Relaxed surfaces of VZn3Ir4 (Pmmn)

Miller indices refer to the conventional cell with roughly a = 6.0 Å, b = 4.3 Å, c = 8.5 Å. A slab's termination, or an adsorbate's site, needn't be the most stable one. Unless it was free, the lattice is the bulk crystal's, which may come from another functional.

A (001) slab (16 Ir, 4 V and 12 Zn atoms), relaxed in r2SCAN:
32
Lattice="4.2637 0 0 0 5.9824 0 0 0 29.4103" pbc="T T F"
Zn 1.066 4.487 7.022
Zn 1.066 1.496 7.152
Ir 3.198 3.003 7.434
Ir 3.198 5.97 7.434
V 3.198 4.487 9.317
Ir 1.066 3.007 9.424
Ir 1.066 5.967 9.424
Zn 3.198 1.496 9.453
Ir 3.198 0.003 11.506
V 1.066 1.496 11.541
Ir 3.198 2.988 11.506
Zn 1.066 4.487 11.523
Ir 1.066 0.016 13.603
Ir 1.066 2.976 13.603
Zn 3.198 1.496 13.661
Zn 3.198 4.487 13.668
Zn 1.066 1.496 15.742
Zn 1.066 4.487 15.75
Ir 3.198 3.007 15.808
Ir 3.198 5.967 15.808
Zn 3.198 1.496 17.887
Ir 1.066 2.994 17.905
V 3.198 4.487 17.869
Ir 1.066 5.98 17.905
Ir 3.198 0.016 19.986
Ir 3.198 2.976 19.986
Zn 1.066 4.487 19.957
V 1.066 1.496 20.093
Ir 1.066 0.012 21.977
Ir 1.066 2.979 21.977
Zn 3.198 4.487 22.259
Zn 3.198 1.496 22.388

A (010) slab (24 Ir, 6 V and 18 Zn atoms), relaxed in r2SCAN:
48
Lattice="5.9824 0 0 0 8.5001 0 0 0 25.2192" pbc="T T F"
Zn 1.496 7.46 6.834
Zn 1.496 3.047 7.055
Zn 4.487 3.229 7.147
Ir 3.06 0.928 7.351
Ir 5.913 0.928 7.351
V 4.487 7.216 7.441
Ir 0.102 5.346 7.47
Ir 2.889 5.346 7.47
V 1.496 1.101 9.228
Ir 0.008 3.12 9.345
Ir 2.983 3.12 9.345
Ir 0.04 7.418 9.43
Ir 2.951 7.418 9.43
Zn 4.487 1.021 9.454
Zn 4.487 5.267 9.491
Zn 1.496 5.237 9.584
Zn 1.496 3.187 11.45
Ir 0.043 1.005 11.524
Ir 2.948 1.005 11.524
Zn 4.487 3.16 11.468
V 4.487 7.411 11.51
Ir 3.027 5.337 11.633
Ir 5.946 5.337 11.633
Zn 1.496 7.394 11.613
Zn 4.487 1.106 13.606
Ir 0.036 3.163 13.587
Ir 2.955 3.163 13.587
V 1.496 1.089 13.709
Ir 3.034 7.495 13.695
Ir 5.94 7.495 13.695
Zn 1.496 5.34 13.751
Zn 4.487 5.313 13.769
Zn 4.487 3.263 15.635
Zn 1.496 3.233 15.728
Ir 3.031 1.082 15.79
Ir 5.942 1.082 15.79
Zn 1.496 7.479 15.765
Ir 2.999 5.38 15.874
Ir 5.974 5.38 15.874
V 4.487 7.399 15.991
Ir 3.093 3.154 17.749
Ir 5.881 3.154 17.749
V 1.496 1.284 17.778
Ir 0.069 7.572 17.868
Ir 2.922 7.572 17.868
Zn 1.496 5.271 18.072
Zn 4.487 5.453 18.164
Zn 4.487 1.04 18.386

A (212) slab (40 Ir, 10 V and 30 Zn atoms), relaxed in r2SCAN:
80
Lattice="10.3943 0 0 3.4431 9.8311 0 0 0 23.1221" pbc="T T F"
Zn 5.311 7.343 6.9
Zn 1.727 4.879 6.97
Zn 8.59 9.826 7.023
Zn 8.729 2.544 7.104
Zn 10.323 0.016 7.199
Zn 10.488 7.457 7.203
Ir 6.076 2.428 7.433
Ir 1 2.47 7.436
Ir 4.362 4.912 7.381
Ir 9.502 4.986 7.436
Ir 2.781 7.238 7.393
Ir 7.818 7.31 7.397
Ir 6.037 9.826 7.443
Ir 7.71 0.167 7.486
V 3.5 2.482 7.457
V 6.961 4.849 7.473
V 6.983 8.568 9.296
Ir 4.301 1.229 9.442
Ir 2.581 3.688 9.445
V 3.403 6.144 9.357
Ir 11.304 6.082 9.406
Ir 6.025 6.181 9.391
Zn 12.113 8.55 9.37
Ir 4.357 8.55 9.438
Ir 9.485 8.67 9.421
Zn 1.705 1.213 9.494
Ir 9.541 1.165 9.477
Zn 10.355 3.648 9.45
Zn 5.179 3.699 9.459
Ir 7.775 3.733 9.451
Zn 8.686 6.177 9.519
Zn 6.934 1.276 9.571
Zn 10.366 7.318 11.512
Ir 7.747 7.421 11.533
V 3.442 9.81 11.509
Ir 6.042 9.82 11.527
Zn 5.223 0.015 11.57
Zn 8.614 2.419 11.552
Ir 11.239 2.446 11.595
V 3.444 2.455 11.613
Ir 5.968 2.519 11.568
Ir 9.534 4.844 11.589
Ir 4.267 4.914 11.563
Zn 6.915 4.948 11.61
Zn 12.092 4.916 11.566
Zn 5.189 7.35 11.556
Ir 2.619 7.352 11.559
Ir 11.312 9.746 11.554
Zn 1.738 1.221 13.629
Zn 6.903 1.159 13.552
Ir 4.296 1.27 13.645
Zn 8.594 6.088 13.603
Ir 9.537 1.205 13.68
Ir 7.796 3.595 13.701
Ir 2.53 3.715 13.684
Ir 11.256 6.085 13.732
Ir 5.976 6.183 13.717
Ir 9.505 8.532 13.671
Ir 4.305 8.577 13.677
Zn 6.925 8.618 13.672
Zn 12.101 8.566 13.663
Zn 5.168 3.716 13.752
V 10.297 3.698 13.827
V 3.483 6.122 13.765
Ir 6.127 2.267 15.637
V 10.32 7.417 15.649
Ir 7.762 0.006 15.689
Ir 11.243 2.44 15.679
Ir 4.105 5.027 15.729
Ir 9.462 4.955 15.725
Ir 7.778 7.28 15.686
Ir 12.919 7.353 15.741
Ir 5.886 9.796 15.686
V 13.78 9.784 15.665
Zn 3.514 2.419 15.924
Zn 6.793 4.808 15.919
Zn 8.552 9.722 16.018
Zn 8.691 2.439 16.099
Zn 11.97 4.923 16.222
Zn 5.159 7.386 16.152
